Relaxed structures from a DFT study of the gas-phase ligand exchange MoO2Br2 + AlI3 → MoO2BrI + AlBrI2

They can include metastable forms and fragments. Learned potentials proposed many of the starting structures.

A free molecule (1 Br, 1 I, 1 Mo and 2 O atoms, singlet), relaxed in ωB97X-D3(BJ):
5
pbc="F F F"
Mo 0.163 -0.036 0.023
Br -0.578 1.659 1.529
I -1.738 -0.829 -1.514
O 1.406 0.538 -0.91
O 0.747 -1.332 0.873

A free molecule (1 Al, 1 Br and 2 I atoms, singlet), relaxed in ωB97X-D3(BJ):
4
pbc="F F F"
Al 0.011 -0.01 0.041
Br 0.59 -0.484 2.137
I -2.223 -0.534 -0.736
I 1.622 1.027 -1.442

The products' complex (1 Al, 2 Br, 3 I, 1 Mo and 2 O atoms, singlet), relaxed in ωB97X-D3(BJ):
9
pbc="F F F"
Mo 0.22 -0.678 1.251
Br -1.392 1.55 0.115
Br -1.898 -1.243 2.158
O 0.426 -0.812 -0.472
O 1.107 -1.933 1.827
Al -0.187 0.525 -1.601
I 1.536 1.257 2.255
I -1.602 -0.498 -3.31
I 1.791 1.833 -2.223

The reactants' complex (1 Al, 2 Br, 3 I, 1 Mo and 2 O atoms, singlet), relaxed in ωB97X-D3(BJ):
9
pbc="F F F"
Mo -0.115 -0.315 -1.406
Br -2.287 0.509 -1.881
Br 0.358 -2.639 -1.477
O 0.625 0.123 -2.804
O 0.764 0.587 -0.211
Al 0.351 0.536 1.6
I 2.301 -0.412 2.735
I -0.489 2.761 2.178
I -1.509 -1.149 1.265

An intermediate (1 Al, 2 Br, 3 I, 1 Mo and 2 O atoms, singlet), relaxed in ωB97X-D3(BJ):
9
pbc="F F F"
Mo 1.107 -0.641 1.075
Br -1.286 0.616 0.996
Br 0.777 -0.254 3.444
O 1.867 -2.118 1.137
O 2.241 0.456 0.594
Al -1.321 0.666 -1.379
I -0.039 2.573 -2.193
I 0.186 -1.444 -1.411
I -3.533 0.146 -2.264
